Relaxed structures: Pm-3m ScPd3(100) on I4/mmm Na3PaF8(001)

2 cells of ScPd3(100) on 1 of Na3PaF8(001), with [01-1] along [100]; the film is strained by −4.3% and −4.3% in the plane and +4.7% along its normal. The learned potential PET-MAD placed the film on the substrate, for up to three pairs of terminations. DFT then relaxed up to 6 Å on each side of the interface, with the rest of the substrate held and the rest of the film rigid, and the same atoms of each slab alone.

The interface (32 F, 12 Na, 4 Pa, 18 Pd and 6 Sc atoms), relaxed in r2SCAN+rVV10:
72
Lattice="5.3658 0 0 0 5.3658 0 0 0 48" pbc="T T F"
Na 5.36 2.684 7.426
F 1.279 1.288 8.434
F 4.081 1.289 8.434
F 1.277 4.085 8.434
F 4.084 4.086 8.436
Pa 5.365 0.003 9.721
Na 2.684 2.683 9.761
F 1.289 1.272 11.012
F 4.095 1.29 11.014
F 1.273 4.078 11.01
F 4.083 4.093 11.015
Na 0.001 2.684 12.449
Na 2.682 5.363 12.441
F 1.41 1.41 13.866
F 3.956 1.41 13.866
F 1.41 3.956 13.866
F 3.956 3.956 13.866
Na 0 0 15.138
Pa 2.683 2.683 15.138
F 1.41 1.41 16.411
F 3.956 1.41 16.411
F 1.41 3.956 16.411
F 3.956 3.956 16.411
Na 2.683 0 17.815
Na 0 2.683 17.815
F 1.273 1.273 19.219
F 4.093 1.273 19.219
F 1.273 4.093 19.219
F 4.093 4.093 19.219
Pa 0 0 20.492
Na 2.683 2.683 20.492
F 1.273 1.273 21.765
F 4.093 1.273 21.765
F 1.273 4.093 21.765
F 4.093 4.093 21.765
Na 0.018 2.704 23.026
Na 2.737 5.257 23.191
F 1.94 3.08 24.089
F 4.423 1.518 24.64
F 4.141 4.114 24.992
F 1.945 0.672 25.312
Pa 2.939 2.528 25.919
Na 0.031 0.074 26.072
F 1.275 3.749 26.597
F 3.933 1.097 27.234
Na 2.334 5.129 27.843
F 3.898 3.658 27.896
F 1.356 1.618 27.977
Sc 1.217 1.557 29.995
Sc 4.085 3.835 29.979
Pd 3.904 1.153 30.347
Pd 1.374 4.222 30.395
Pd 5.316 2.692 32.222
Pd 2.644 2.692 32.251
Pd 2.641 0.017 32.421
Pd 5.315 0.015 32.355
Sc 1.303 1.338 34.417
Pd 3.995 1.399 34.391
Pd 1.28 3.994 34.384
Sc 3.971 4.055 34.418
Pd 2.637 0.013 36.469
Pd 5.319 0.013 36.469
Pd 2.636 2.696 36.469
Pd 5.319 2.696 36.469
Pd 3.978 1.356 38.519
Pd 1.295 4.039 38.519
Sc 1.294 1.353 38.585
Sc 3.977 4.036 38.585
Pd 2.637 0.013 40.562
Pd 5.319 0.012 40.562
Pd 2.636 2.695 40.562
Pd 5.319 2.696 40.562

The slab of I4/mmm Na3PaF8(001) alone (32 F, 12 Na and 4 Pa atoms), relaxed in r2SCAN+rVV10:
48
Lattice="5.3658 0 0 0 5.3658 0 0 0 34.56" pbc="T T F"
Na 5.36 2.684 6.885
F 1.279 1.288 7.894
F 4.081 1.289 7.893
F 1.277 4.085 7.894
F 4.084 4.086 7.896
Pa 5.365 0.003 9.18
Na 2.684 2.683 9.22
F 1.289 1.272 10.472
F 4.095 1.29 10.473
F 1.273 4.078 10.47
F 4.083 4.093 10.474
Na 0.001 2.684 11.909
Na 2.682 5.363 11.9
F 1.41 1.41 13.325
F 3.956 1.41 13.325
F 1.41 3.956 13.325
F 3.956 3.956 13.325
Na 0 0 14.598
Pa 2.683 2.683 14.598
F 1.41 1.41 15.87
F 3.956 1.41 15.87
F 1.41 3.956 15.87
F 3.956 3.956 15.87
Na 2.683 0 17.275
Na 0 2.683 17.275
F 1.273 1.273 18.679
F 4.093 1.273 18.679
F 1.273 4.093 18.679
F 4.093 4.093 18.679
Pa 0 0 19.951
Na 2.683 2.683 19.951
F 1.273 1.273 21.224
F 4.093 1.273 21.224
F 1.273 4.093 21.224
F 4.093 4.093 21.224
Na 2.681 0.002 22.639
Na 5.365 2.684 22.645
F 1.464 1.361 24.07
F 4.003 1.464 24.072
F 1.36 3.906 24.072
F 3.899 4.01 24.071
Na 0 0.002 25.34
Pa 2.682 2.685 25.346
F 1.417 1.411 26.622
F 3.942 1.406 26.622
F 1.423 3.964 26.623
F 3.947 3.958 26.623
Na 2.682 0.002 27.655

The strained slab of Pm-3m ScPd3(100) alone (18 Pd and 6 Sc atoms), relaxed in r2SCAN+rVV10:
24
Lattice="5.3658 0 0 0 5.3658 0 0 0 24" pbc="T T F"
Pd 3.961 1.369 6.857
Pd 1.278 4.052 6.857
Sc 1.278 1.369 6.956
Sc 3.961 4.052 6.956
Pd 2.619 0.027 8.909
Pd 5.302 0.027 8.909
Pd 2.619 2.71 8.909
Pd 5.302 2.71 8.909
Sc 1.278 1.369 11.009
Pd 3.961 1.369 10.979
Pd 1.278 4.052 10.979
Sc 3.961 4.052 11.009
Pd 2.619 0.028 13.065
Pd 5.302 0.027 13.066
Pd 2.619 2.71 13.066
Pd 5.302 2.71 13.065
Pd 3.961 1.371 15.115
Pd 1.278 4.053 15.115
Sc 1.277 1.368 15.181
Sc 3.96 4.051 15.181
Pd 2.619 0.028 17.158
Pd 5.301 0.027 17.158
Pd 2.619 2.71 17.158
Pd 5.302 2.711 17.158

The interface (32 F, 12 Na, 4 Pa, 18 Pd and 6 Sc atoms), relaxed in r2SCAN+rVV10:
72
Lattice="5.3658 0 0 0 5.3658 0 0 0 48" pbc="T T F"
Na 5.36 2.684 7.21
F 1.279 1.288 8.218
F 4.081 1.289 8.218
F 1.277 4.085 8.218
F 4.084 4.086 8.22
Pa 5.365 0.003 9.505
Na 2.684 2.683 9.545
F 1.289 1.272 10.796
F 4.095 1.29 10.798
F 1.273 4.078 10.794
F 4.083 4.093 10.799
Na 0.001 2.684 12.233
Na 2.682 5.363 12.225
F 1.41 1.41 13.65
F 3.956 1.41 13.65
F 1.41 3.956 13.65
F 3.956 3.956 13.65
Na 0 0 14.923
Pa 2.683 2.683 14.923
F 1.41 1.41 16.195
F 3.956 1.41 16.195
F 1.41 3.956 16.195
F 3.956 3.956 16.195
Na 2.683 0 17.599
Na 0 2.683 17.599
F 1.273 1.273 19.003
F 4.093 1.273 19.003
F 1.273 4.093 19.003
F 4.093 4.093 19.003
Pa 0 0 20.276
Na 2.683 2.683 20.276
F 1.273 1.273 21.549
F 4.093 1.273 21.549
F 1.273 4.093 21.549
F 4.093 4.093 21.549
Na 5.342 2.683 22.985
Na 2.669 5.364 22.982
F 1.385 1.431 24.372
F 3.91 3.923 24.391
F 1.373 3.981 24.434
F 3.92 1.38 24.455
Pa 2.632 2.678 25.692
Na 5.31 5.355 25.691
F 1.335 1.378 26.909
F 3.887 3.989 26.936
F 3.88 1.452 27.026
F 1.341 3.902 26.994
Na 2.588 5.361 27.935
Pd 1.107 1.338 30.275
Pd 3.804 1.322 30.286
Pd 1.133 4.009 30.268
Pd 3.829 3.988 30.289
Sc 2.462 2.663 32.297
Pd 5.15 2.663 32.337
Pd 2.461 5.346 32.312
Sc 5.148 5.346 32.296
Pd 1.121 1.32 34.402
Pd 3.803 1.32 34.4
Pd 1.121 4.005 34.402
Pd 3.802 4.005 34.401
Sc 2.463 2.66 36.466
Pd 5.143 2.663 36.48
Pd 2.461 5.346 36.48
Sc 5.146 5.343 36.466
Pd 1.119 1.321 38.554
Pd 3.803 1.321 38.553
Pd 1.12 4.004 38.553
Pd 3.802 4.004 38.554
Pd 5.143 2.662 40.552
Pd 2.46 5.345 40.552
Sc 2.464 2.663 40.65
Sc 5.147 5.346 40.65

The strained slab of Pm-3m ScPd3(100) alone (18 Pd and 6 Sc atoms), relaxed in r2SCAN+rVV10:
24
Lattice="5.3658 0 0 0 5.3658 0 0 0 24" pbc="T T F"
Pd 1.069 1.319 6.796
Pd 3.751 1.319 6.796
Pd 1.068 4.002 6.796
Pd 3.751 4.002 6.796
Sc 2.41 2.661 8.812
Pd 5.093 2.661 8.834
Pd 2.41 5.344 8.834
Sc 5.093 5.343 8.812
Pd 1.068 1.319 10.909
Pd 3.751 1.319 10.909
Pd 1.068 4.002 10.909
Pd 3.751 4.002 10.909
Sc 2.411 2.659 12.973
Pd 5.091 2.662 12.987
Pd 2.409 5.345 12.987
Sc 5.094 5.342 12.973
Pd 1.067 1.32 15.061
Pd 3.751 1.32 15.06
Pd 1.068 4.003 15.06
Pd 3.75 4.003 15.061
Pd 5.091 2.66 17.059
Pd 2.408 5.343 17.059
Sc 2.412 2.662 17.157
Sc 5.095 5.344 17.157
